Relaxed structures: P31c Ge3N4(10-10) on Pm-3m SrTiO3(100)

2 cells of Ge3N4(10-10) on 6 of SrTiO3(100), with [1-210] along [010]; the film is strained by −1.4% and −4.9% in the plane and +2.4% along its normal. The learned potential PET-MAD placed the film on the substrate, for up to three pairs of terminations. DFT then relaxed up to 6 Å on each side of the interface, with the rest of the substrate held and the rest of the film rigid, and the same atoms of each slab alone.

The interface (72 Ge, 96 N, 90 O, 30 Sr and 30 Ti atoms), relaxed in r2SCAN+rVV10:
318
Lattice="7.804 0 0 0 11.7059 0 0 0 56" pbc="T T F"
O 1.948 1.948 7.616
O 5.85 1.948 7.616
O 1.948 5.85 7.616
O 5.85 5.85 7.616
O 1.948 9.752 7.616
O 5.85 9.752 7.616
Sr 0.004 0.002 7.825
Sr 3.906 0.002 7.825
Sr 0.004 3.904 7.825
Sr 3.906 3.904 7.825
Sr 0.004 7.806 7.825
Sr 3.906 7.806 7.825
Ti 1.952 1.952 9.517
Ti 5.854 1.952 9.517
Ti 1.952 5.854 9.517
Ti 5.854 5.854 9.517
Ti 1.952 9.756 9.517
Ti 5.854 9.756 9.517
O 3.901 1.949 9.562
O 7.803 1.949 9.562
O 1.95 3.9 9.561
O 5.852 3.9 9.561
O 3.901 5.851 9.562
O 7.803 5.851 9.562
O 1.95 7.802 9.561
O 5.852 7.802 9.561
O 3.901 9.753 9.562
O 7.803 9.753 9.562
O 1.95 11.704 9.561
O 5.852 11.704 9.561
O 1.95 1.949 11.528
O 5.852 1.949 11.528
O 1.95 5.851 11.528
O 5.852 5.851 11.528
O 1.95 9.753 11.528
O 5.852 9.753 11.528
Sr 0.002 0.001 11.57
Sr 3.904 0.001 11.57
Sr 0.002 3.903 11.57
Sr 3.904 3.903 11.57
Sr 0.002 7.805 11.57
Sr 3.904 7.805 11.57
O 1.951 0 13.463
O 5.853 0 13.463
O 0 1.951 13.463
Ti 1.951 1.951 13.463
O 3.902 1.951 13.463
Ti 5.853 1.951 13.463
O 1.951 3.902 13.463
O 5.853 3.902 13.463
O 0 5.853 13.463
Ti 1.951 5.853 13.463
O 3.902 5.853 13.463
Ti 5.853 5.853 13.463
O 1.951 7.804 13.463
O 5.853 7.804 13.463
O 0 9.755 13.463
Ti 1.951 9.755 13.463
O 3.902 9.755 13.463
Ti 5.853 9.755 13.463
Sr 0 0 15.414
Sr 3.902 0 15.414
O 1.951 1.951 15.414
O 5.853 1.951 15.414
Sr 0 3.902 15.414
Sr 3.902 3.902 15.414
O 1.951 5.853 15.414
O 5.853 5.853 15.414
Sr 0 7.804 15.414
Sr 3.902 7.804 15.414
O 1.951 9.755 15.414
O 5.853 9.755 15.414
O 1.951 0 17.365
O 5.853 0 17.365
O 0 1.951 17.365
Ti 1.951 1.951 17.365
O 3.902 1.951 17.365
Ti 5.853 1.951 17.365
O 1.951 3.902 17.365
O 5.853 3.902 17.365
O 0 5.853 17.365
Ti 1.951 5.853 17.365
O 3.902 5.853 17.365
Ti 5.853 5.853 17.365
O 1.951 7.804 17.365
O 5.853 7.804 17.365
O 0 9.755 17.365
Ti 1.951 9.755 17.365
O 3.902 9.755 17.365
Ti 5.853 9.755 17.365
Sr 0 0 19.316
Sr 3.902 0 19.316
O 1.951 1.951 19.316
O 5.853 1.951 19.316
Sr 0 3.902 19.316
Sr 3.902 3.902 19.316
O 1.951 5.853 19.316
O 5.853 5.853 19.316
Sr 0 7.804 19.316
Sr 3.902 7.804 19.316
O 1.951 9.755 19.316
O 5.853 9.755 19.316
O 7.79 9.752 21.124
O 7.792 1.928 21.224
Ti 5.866 1.972 21.248
O 1.946 3.904 21.228
Ti 5.857 5.833 21.245
O 0.001 5.878 21.248
Ti 1.909 9.754 21.201
Ti 5.855 9.753 21.235
O 5.832 0.007 21.291
Ti 1.916 1.981 21.328
O 3.93 1.981 21.323
O 5.879 3.904 21.268
Ti 1.921 5.825 21.321
O 3.944 5.832 21.298
O 1.972 7.812 21.253
O 5.841 7.798 21.298
O 1.966 11.69 21.27
O 3.891 9.751 21.36
Sr 3.819 0.089 23.098
O 1.868 1.992 23.19
O 1.975 5.825 23.194
Sr 0.033 7.725 23.208
Sr 3.788 7.692 23.16
O 1.623 9.713 23.18
O 6.054 9.761 23.189
Sr 0.029 0.077 23.282
O 6.001 2.005 23.307
Sr 3.846 3.927 23.252
O 5.995 5.807 23.302
Sr 0.118 3.897 23.426
O 3.826 9.768 24.657
O 3.932 2.058 24.914
Ti 1.935 9.704 24.95
Ti 5.567 9.782 24.938
O 2.075 11.684 24.973
O 5.719 11.687 25.028
Ti 5.728 1.78 25.141
O 3.994 5.801 25.086
Ti 5.787 6.081 25.135
O 5.805 7.886 25.092
O 0.205 6.222 25.237
O 2.055 7.946 25.163
O 1.95 3.889 25.271
O 6.15 3.853 25.289
O 0.032 1.71 25.41
O 7.712 9.89 25.356
Ti 2.214 1.774 25.48
Ti 2.152 5.685 25.557
Ge 6.414 4.057 27.022
Ge 0.265 6.849 27.011
Ge 7.247 9.98 27.073
Ge 0.287 1.421 27.173
N 6.546 5.899 27.192
N 2.111 1.366 27.373
N 1.834 6.098 27.435
N 5.339 10.027 27.447
N 5.028 1.545 27.528
N 7.625 3.036 27.821
N 4.76 4.263 27.793
N 0.116 8.509 27.77
N 7.396 11.608 27.757
N 4.185 7.218 28.003
Ge 5.613 0.038 28.277
Ge 5.218 5.881 28.516
Ge 4.654 8.805 28.739
Ge 4.618 2.799 28.806
Ge 2.533 6.947 29.068
Ge 2.268 1.174 29.292
Ge 7.575 2.945 29.647
Ge 7.682 8.625 29.619
N 3.04 8.742 29.596
N 3.119 2.683 29.791
N 0.63 1.4 30.03
N 0.874 7.202 30.048
N 5.931 8.746 30.081
N 5.857 11.703 30.103
N 5.875 2.911 30.156
N 0.675 4.347 30.223
N 3.235 5.613 30.224
N 5.998 5.891 30.167
N 0.58 10.171 30.197
N 3.081 11.53 30.24
Ge 2.377 4.063 30.74
Ge 2.289 9.926 30.725
Ge 7.558 11.686 30.736
Ge 7.709 5.876 30.756
Ge 4.54 0.063 31.321
Ge 4.639 5.904 31.356
Ge 5.573 2.954 31.918
Ge 5.583 8.808 31.873
N 4.63 1.498 32.43
N 4.719 4.446 32.424
N 4.63 7.351 32.43
N 4.719 10.299 32.424
N 2.046 3.736 32.534
N 2.046 9.589 32.534
N 7.639 5.767 32.578
N 7.639 11.62 32.578
N 7.087 2.804 32.9
N 7.087 8.657 32.9
Ge 0.424 4.163 33.235
Ge 0.424 10.015 33.235
Ge 3.409 4.159 33.67
Ge 3.409 10.012 33.67
Ge 7.311 1.232 33.795
Ge 7.311 7.085 33.795
Ge 4.325 1.237 34.228
Ge 4.325 7.09 34.228
N 3.183 5.732 34.562
N 3.183 11.585 34.562
N 5.947 0.809 34.93
N 3.741 2.842 34.887
N 5.947 6.662 34.93
N 3.741 8.695 34.887
N 0.817 1.519 35.041
N 0.731 4.422 35.033
N 0.817 7.372 35.041
N 0.731 10.275 35.033
Ge 1.684 0.032 35.575
Ge 1.684 5.885 35.575
Ge 0.676 2.98 36.123
Ge 0.676 8.833 36.123
Ge 6.163 1.168 36.716
Ge 3.67 2.971 36.714
Ge 6.163 7.021 36.716
Ge 3.67 8.824 36.714
N 6.953 2.779 37.055
N 6.953 8.632 37.055
N 4.5 1.484 37.343
N 4.5 7.337 37.343
N 1.99 0.041 37.374
N 1.99 2.967 37.366
N 4.499 4.411 37.398
N 1.99 5.894 37.374
N 1.99 8.82 37.366
N 4.499 10.264 37.398
N 6.955 5.706 37.687
N 6.955 11.559 37.687
Ge 3.669 0.045 38.026
Ge 6.162 4.096 38.024
Ge 3.669 5.898 38.026
Ge 6.162 9.949 38.024
Ge 0.679 0.054 38.618
Ge 0.679 5.907 38.618
Ge 1.684 2.959 39.165
Ge 1.684 8.812 39.165
N 0.728 1.498 39.706
N 0.817 4.446 39.7
N 0.728 7.351 39.706
N 0.817 10.299 39.7
N 5.948 3.736 39.81
N 5.948 9.589 39.81
N 3.737 5.767 39.855
N 3.737 11.62 39.855
N 3.185 2.804 40.176
N 3.185 8.657 40.176
Ge 4.326 4.163 40.511
Ge 4.326 10.015 40.511
Ge 7.311 4.159 40.946
Ge 7.311 10.012 40.946
Ge 3.409 1.232 41.071
Ge 3.409 7.085 41.071
Ge 0.423 1.237 41.504
Ge 0.423 7.09 41.504
N 7.085 5.732 41.838
N 7.085 11.585 41.838
N 2.045 0.809 42.206
N 7.643 2.842 42.163
N 2.045 6.662 42.206
N 7.643 8.695 42.163
N 4.719 1.519 42.318
N 4.633 4.422 42.309
N 4.719 7.372 42.318
N 4.633 10.275 42.309
Ge 5.585 0.028 42.851
Ge 5.585 5.881 42.851
Ge 4.599 2.98 43.389
Ge 4.599 8.833 43.389
Ge 2.216 1.238 43.965
Ge 7.549 2.957 44.003
Ge 2.216 7.091 43.965
Ge 7.549 8.81 44.003
N 2.985 2.866 44.166
N 2.985 8.719 44.166
N 5.872 -0.001 44.637
N 0.558 1.465 44.619
N 0.592 4.428 44.622
N 5.872 5.852 44.637
N 0.558 7.318 44.619
N 0.592 10.281 44.622
N 5.864 2.975 44.678
N 5.864 8.828 44.678
N 3.067 0 44.954
N 3.067 5.853 44.954
Ge 2.283 4.238 45.101
Ge 2.283 10.091 45.101
Ge 7.539 0.015 45.359
Ge 7.539 5.868 45.359
Ge 4.593 0.116 45.93
Ge 4.593 5.969 45.93
Ge 5.696 2.839 46.536
Ge 5.696 8.692 46.536
N 3.169 3.628 46.711
N 3.169 9.481 46.711
N 4.288 4.203 46.754
N 4.288 10.056 46.754
N 7.535 5.639 47.135
N 7.535 11.492 47.135
N 5.053 1.283 47.188
N 5.053 7.136 47.188
N 7.185 2.794 47.532
N 7.185 8.647 47.532
Ge 0.498 4.161 48.089
Ge 0.498 10.014 48.089
Ge 6.743 1.028 48.378
Ge 6.743 6.881 48.378

The strained slab of P31c Ge3N4(10-10) alone (72 Ge and 96 N atoms), relaxed in r2SCAN+rVV10:
168
Lattice="7.804 0 0 0 11.7059 0 0 0 35.84" pbc="T T F"
Ge 6.567 4.014 7.349
N 6.781 5.802 7.414
Ge 6.575 9.868 7.362
N 6.781 11.656 7.417
N 1.981 0.287 7.782
N 1.983 6.133 7.784
Ge 0.398 0.926 7.933
Ge 0.4 6.773 7.932
N 7.581 2.719 7.976
N 4.897 4.205 8.033
N 7.589 8.571 7.977
N 4.901 10.057 8.033
N 4.288 1.375 8.359
N 4.289 7.229 8.359
Ge 5.36 0.046 8.663
Ge 5.361 5.897 8.66
Ge 4.526 2.912 9.248
Ge 4.528 8.762 9.25
Ge 2.62 0.992 9.337
Ge 2.621 6.843 9.337
Ge 7.553 2.873 9.883
Ge 7.556 8.723 9.888
N 0.566 1.25 9.989
N 0.567 7.101 9.992
N 2.946 2.731 10.065
N 2.948 8.584 10.065
N 5.884 5.827 10.439
N 5.884 11.679 10.44
N 5.867 2.909 10.484
N 0.561 4.298 10.541
N 5.87 8.762 10.486
N 0.562 10.152 10.541
N 3.067 5.641 10.688
N 3.068 11.494 10.686
Ge 2.267 4.045 11.075
Ge 7.575 5.84 11.064
Ge 2.268 9.898 11.075
Ge 7.575 11.693 11.064
Ge 4.559 0.042 11.673
Ge 4.56 5.895 11.673
Ge 5.574 2.953 12.257
Ge 5.574 8.806 12.258
N 4.63 1.492 12.769
N 4.719 4.441 12.763
N 4.63 7.345 12.769
N 4.719 10.294 12.763
N 2.047 3.731 12.873
N 7.64 5.761 12.918
N 2.047 9.584 12.873
N 7.64 11.614 12.918
N 7.088 2.798 13.239
N 7.088 8.651 13.239
Ge 0.424 4.157 13.574
Ge 0.424 10.01 13.574
Ge 3.41 4.153 14.009
Ge 3.41 10.006 14.009
Ge 7.312 1.227 14.134
Ge 7.312 7.08 14.134
Ge 4.325 1.232 14.567
Ge 4.325 7.085 14.567
N 3.183 5.726 14.901
N 3.183 11.579 14.901
N 3.741 2.836 15.226
N 3.741 8.689 15.226
N 5.948 0.804 15.269
N 5.948 6.657 15.269
N 0.817 1.514 15.381
N 0.732 4.416 15.372
N 0.817 7.367 15.381
N 0.732 10.269 15.372
Ge 1.684 0.027 15.914
Ge 1.684 5.88 15.914
Ge 0.677 2.975 16.463
Ge 0.677 8.828 16.463
Ge 6.163 1.163 17.056
Ge 3.67 2.965 17.054
Ge 6.163 7.016 17.056
Ge 3.67 8.818 17.054
N 6.953 2.773 17.394
N 6.953 8.626 17.394
N 1.99 0.035 17.713
N 4.5 1.478 17.682
N 1.99 2.962 17.705
N 4.499 4.405 17.737
N 1.99 5.888 17.713
N 4.5 7.331 17.682
N 1.99 8.815 17.705
N 4.499 10.258 17.737
N 6.955 5.7 18.027
N 6.955 11.553 18.027
Ge 3.67 0.04 18.366
Ge 6.163 4.091 18.363
Ge 3.67 5.893 18.366
Ge 6.163 9.944 18.363
Ge 0.679 0.049 18.957
Ge 0.679 5.902 18.957
Ge 1.684 2.954 19.505
Ge 1.684 8.807 19.505
N 0.729 1.492 20.045
N 0.817 4.441 20.039
N 0.729 7.345 20.045
N 0.817 10.294 20.039
N 5.949 3.731 20.149
N 5.949 9.584 20.149
N 3.738 5.761 20.194
N 3.738 11.614 20.194
N 3.186 2.798 20.515
N 3.186 8.651 20.515
Ge 4.326 4.157 20.851
Ge 4.326 10.01 20.851
Ge 7.312 4.153 21.285
Ge 7.312 10.006 21.285
Ge 3.41 1.227 21.41
Ge 3.41 7.08 21.41
Ge 0.423 1.232 21.843
Ge 0.423 7.085 21.843
N 7.085 5.726 22.177
N 7.085 11.579 22.177
N 2.046 0.804 22.545
N 7.643 2.836 22.502
N 2.046 6.657 22.545
N 7.643 8.689 22.502
N 4.633 4.416 22.648
N 4.633 10.269 22.648
N 4.719 1.514 22.657
N 4.719 7.367 22.657
Ge 5.585 0.022 23.19
Ge 5.585 5.875 23.19
Ge 4.599 2.974 23.728
Ge 4.599 8.827 23.728
Ge 2.217 1.233 24.304
Ge 7.549 2.952 24.343
Ge 2.217 7.086 24.304
Ge 7.549 8.805 24.343
N 2.985 2.86 24.506
N 2.985 8.713 24.506
N 0.559 1.46 24.958
N 5.865 2.97 25.017
N 0.592 4.423 24.961
N 5.873 5.847 24.977
N 0.559 7.313 24.958
N 5.865 8.822 25.017
N 0.592 10.276 24.961
N 5.873 11.7 24.977
N 3.067 5.848 25.293
N 3.067 11.7 25.293
Ge 2.284 4.233 25.44
Ge 2.284 10.086 25.44
Ge 7.54 0.01 25.698
Ge 7.54 5.863 25.698
Ge 4.593 0.111 26.27
Ge 4.593 5.964 26.27
Ge 5.696 2.834 26.875
Ge 5.696 8.687 26.875
N 3.17 3.622 27.05
N 4.289 4.197 27.094
N 3.17 9.475 27.05
N 4.289 10.05 27.094
N 5.053 1.277 27.527
N 7.536 5.634 27.474
N 5.053 7.13 27.527
N 7.536 11.487 27.474
N 7.185 2.788 27.871
N 7.185 8.641 27.871
Ge 0.498 4.156 28.429
Ge 0.498 10.009 28.429
Ge 6.743 1.022 28.717
Ge 6.743 6.876 28.717

The interface (72 Ge, 96 N, 90 O, 30 Sr and 30 Ti atoms), relaxed in r2SCAN+rVV10:
318
Lattice="7.804 0 0 0 11.7059 0 0 0 56" pbc="T T F"
O 1.989 0.035 7.573
O 5.891 0.035 7.573
O 0.046 1.98 7.579
O 3.948 1.98 7.579
O 1.989 3.937 7.573
O 5.891 3.937 7.573
O 0.046 5.881 7.579
O 3.948 5.881 7.579
O 1.989 7.839 7.573
O 5.891 7.839 7.573
O 0.046 9.783 7.579
O 3.948 9.783 7.579
Ti 1.89 1.905 7.667
Ti 5.792 1.905 7.667
Ti 1.89 5.806 7.667
Ti 5.792 5.806 7.667
Ti 1.89 9.708 7.667
Ti 5.792 9.708 7.667
Sr 3.867 3.886 9.407
Sr 7.769 3.886 9.407
Sr 3.867 7.787 9.407
Sr 7.769 7.787 9.407
Sr 3.867 11.69 9.407
Sr 7.769 11.69 9.407
O 1.97 1.957 9.507
O 5.872 1.957 9.507
O 1.97 5.859 9.507
O 5.872 5.859 9.507
O 1.97 9.761 9.507
O 5.872 9.761 9.507
O 1.979 0.001 11.458
O 5.881 0.001 11.458
Ti 1.908 1.948 11.475
Ti 5.81 1.948 11.475
O 0.022 1.952 11.458
O 3.924 1.952 11.458
O 1.979 3.902 11.458
O 5.881 3.902 11.458
Ti 1.908 5.85 11.475
Ti 5.81 5.85 11.475
O 0.022 5.854 11.458
O 3.924 5.854 11.458
O 1.979 7.804 11.458
O 5.881 7.804 11.458
O 0.022 9.756 11.458
Ti 1.908 9.752 11.475
O 3.924 9.756 11.458
Ti 5.81 9.752 11.475
Sr 0 0 13.397
Sr 3.902 0 13.397
O 1.951 1.951 13.397
O 5.853 1.951 13.397
Sr 0 3.902 13.397
Sr 3.902 3.902 13.397
O 1.951 5.853 13.397
O 5.853 5.853 13.397
Sr 0 7.804 13.397
Sr 3.902 7.804 13.397
O 1.951 9.755 13.397
O 5.853 9.755 13.397
O 1.951 0 15.348
O 5.853 0 15.348
O 0 1.951 15.348
Ti 1.951 1.951 15.348
O 3.902 1.951 15.348
Ti 5.853 1.951 15.348
O 1.951 3.902 15.348
O 5.853 3.902 15.348
O 0 5.853 15.348
Ti 1.951 5.853 15.348
O 3.902 5.853 15.348
Ti 5.853 5.853 15.348
O 1.951 7.804 15.348
O 5.853 7.804 15.348
O 0 9.755 15.348
Ti 1.951 9.755 15.348
O 3.902 9.755 15.348
Ti 5.853 9.755 15.348
Sr 0 0 17.299
Sr 3.902 0 17.299
O 1.951 1.951 17.299
O 5.853 1.951 17.299
Sr 0 3.902 17.299
Sr 3.902 3.902 17.299
O 1.951 5.853 17.299
O 5.853 5.853 17.299
Sr 0 7.804 17.299
Sr 3.902 7.804 17.299
O 1.951 9.755 17.299
O 5.853 9.755 17.299
O 1.951 0 19.25
O 5.853 0 19.25
O 0 1.951 19.25
Ti 1.951 1.951 19.25
O 3.902 1.951 19.25
Ti 5.853 1.951 19.25
O 1.951 3.902 19.25
O 5.853 3.902 19.25
O 0 5.853 19.25
Ti 1.951 5.853 19.25
O 3.902 5.853 19.25
Ti 5.853 5.853 19.25
O 1.951 7.804 19.25
O 5.853 7.804 19.25
O 0 9.755 19.25
Ti 1.951 9.755 19.25
O 3.902 9.755 19.25
Ti 5.853 9.755 19.25
O 5.978 5.857 21.141
Sr 7.764 0.004 21.201
O 5.786 1.931 21.169
Sr 3.912 3.875 21.191
Sr 7.778 3.909 21.175
O 1.885 5.776 21.209
Sr 3.94 7.829 21.159
Sr 7.783 7.78 21.197
O 5.804 9.776 21.164
O 1.987 9.885 21.242
Sr 3.953 11.699 21.19
O 1.969 1.905 21.285
O 3.919 5.835 22.92
O 5.851 3.904 23.05
O 2.049 7.812 22.955
O 5.868 0.012 23.125
O 7.788 1.99 23.093
Ti 1.977 5.863 23.138
Ti 5.779 5.869 23.103
O 5.818 7.819 23.062
O 0.023 9.749 23.063
Ti 1.94 9.699 23.124
Ti 1.926 1.941 23.185
Ti 5.87 1.958 23.197
Ti 5.925 9.772 23.196
O 3.833 1.948 23.277
O 1.955 3.931 23.293
O 0.078 5.919 23.282
O 3.853 9.828 23.262
O 1.884 0.018 23.53
O 5.76 5.83 24.919
O 5.854 1.987 25.036
Sr 7.578 4.008 24.951
Sr 4.053 7.916 24.972
O 5.92 9.72 25.011
Sr 4.093 11.698 25.03
Sr 4.109 3.939 25.13
O 2.458 6.087 25.188
Sr 7.438 7.591 25.223
O 1.771 9.125 25.212
Sr 7.644 0.061 25.267
O 1.579 2.162 25.355
Ge 1.47 2.795 27.005
Ge 2.778 5.954 26.999
Ge 1.552 9.062 26.952
N 1.638 4.584 27.22
N 1.522 10.843 27.315
N 4.421 5.435 27.445
N 4.451 11.099 27.491
N 7.504 3.109 27.636
N 7.252 6.271 27.638
N 7.576 9.034 27.646
N 2.457 7.676 27.676
N 2.574 1.804 27.932
Ge 2.902 0.004 27.997
N 6.886 0.306 28.047
Ge 0.173 4.823 28.33
Ge 0.098 10.641 28.503
Ge 7.149 7.635 28.781
Ge 7.106 1.898 28.915
Ge 5.247 11.662 29.046
Ge 4.787 5.855 29.175
N 5.555 7.513 29.632
Ge 2.311 7.675 29.552
Ge 2.328 1.905 29.745
N 5.528 1.698 29.755
N 3.158 0.257 29.896
N 0.622 4.811 30.136
N 3.204 6.215 30.087
N 0.604 7.719 30.138
N 0.601 1.881 30.203
N 3.145 9.13 30.186
N 0.653 10.649 30.226
N 3.139 3.338 30.326
N 5.65 4.588 30.271
N 5.69 10.385 30.319
Ge 4.841 8.79 30.743
Ge 4.844 3.016 30.792
Ge 2.302 4.854 30.81
Ge 2.353 10.621 30.817
Ge 7.093 4.856 31.355
Ge 7.106 10.69 31.41
Ge 0.307 7.749 31.929
Ge 0.29 1.899 31.972
N 7.157 0.439 32.481
N 7.245 3.387 32.475
N 7.157 6.291 32.481
N 7.245 9.24 32.475
N 4.573 2.677 32.585
N 2.362 4.708 32.63
N 4.573 8.53 32.585
N 2.362 10.561 32.63
N 1.81 1.744 32.951
N 1.81 7.598 32.951
Ge 2.95 3.103 33.287
Ge 2.95 8.957 33.287
Ge 5.936 3.1 33.722
Ge 5.936 8.953 33.722
Ge 2.034 0.173 33.847
Ge 2.034 6.026 33.847
Ge 6.851 0.178 34.28
Ge 6.851 6.031 34.28
N 5.71 4.673 34.614
N 5.71 10.526 34.614
N 6.267 1.783 34.938
N 6.267 7.636 34.938
N 0.67 5.603 34.982
N 0.67 11.456 34.982
N 3.344 0.46 35.093
N 3.258 3.363 35.085
N 3.344 6.313 35.093
N 3.258 9.216 35.085
Ge 4.211 4.826 35.627
Ge 4.211 10.679 35.627
Ge 3.203 1.921 36.175
Ge 3.203 7.774 36.175
Ge 0.886 0.109 36.768
Ge 6.197 1.912 36.766
Ge 0.886 5.962 36.768
Ge 6.197 7.764 36.766
N 1.676 1.72 37.107
N 1.676 7.573 37.107
N 7.027 0.425 37.395
N 4.517 1.908 37.418
N 7.025 3.351 37.45
N 4.517 4.835 37.426
N 7.027 6.278 37.395
N 4.517 7.761 37.418
N 7.025 9.204 37.45
N 4.517 10.688 37.426
N 1.677 4.646 37.739
N 1.677 10.499 37.739
Ge 0.885 3.037 38.076
Ge 6.196 4.839 38.078
Ge 0.885 8.89 38.076
Ge 6.196 10.692 38.078
Ge 3.205 4.848 38.67
Ge 3.205 10.701 38.67
Ge 4.211 1.9 39.217
Ge 4.211 7.753 39.217
N 3.255 0.439 39.758
N 3.343 3.387 39.752
N 3.255 6.291 39.758
N 3.343 9.24 39.752
N 0.671 2.677 39.862
N 6.264 4.708 39.906
N 0.671 8.53 39.862
N 6.264 10.561 39.906
N 5.712 1.744 40.228
N 5.712 7.598 40.228
Ge 6.852 3.103 40.563
Ge 6.852 8.957 40.563
Ge 2.034 3.1 40.998
Ge 2.034 8.953 40.998
Ge 5.936 0.173 41.123
Ge 5.936 6.026 41.123
Ge 2.949 0.178 41.556
Ge 2.949 6.031 41.556
N 1.808 4.673 41.89
N 1.808 10.526 41.89
N 2.365 1.783 42.215
N 2.365 7.636 42.215
N 4.572 5.603 42.258
N 4.572 11.456 42.258
N 7.246 0.46 42.37
N 7.16 3.363 42.361
N 7.246 6.313 42.37
N 7.16 9.216 42.361
Ge 0.308 4.822 42.903
Ge 0.308 10.675 42.903
Ge 7.126 1.921 43.44
Ge 7.126 7.774 43.44
Ge 4.743 0.179 44.017
Ge 4.743 6.032 44.017
Ge 2.272 1.898 44.055
Ge 2.272 7.751 44.055
N 5.511 1.807 44.218
N 5.511 7.66 44.218
N 3.085 0.406 44.67
N 0.587 1.916 44.729
N 3.118 3.369 44.673
N 0.595 4.793 44.689
N 3.085 6.259 44.67
N 0.587 7.769 44.729
N 3.118 9.222 44.673
N 0.595 10.646 44.689
N 5.594 4.794 45.006
N 5.594 10.647 45.006
Ge 4.81 3.179 45.153
Ge 4.81 9.032 45.153
Ge 2.262 4.809 45.411
Ge 2.262 10.662 45.411
Ge 7.12 4.91 45.982
Ge 7.12 10.763 45.982
Ge 0.418 1.78 46.588
Ge 0.418 7.633 46.588
N 5.696 2.568 46.763
N 6.815 3.144 46.806
N 5.696 8.421 46.763
N 6.815 8.997 46.806
N 7.58 0.224 47.239
N 2.258 4.58 47.187
N 7.58 6.077 47.239
N 2.258 10.433 47.187
N 1.908 1.735 47.584
N 1.908 7.588 47.584
Ge 3.025 3.102 48.141
Ge 3.025 8.955 48.141
Ge 1.466 5.822 48.43
Ge 1.466 11.675 48.43
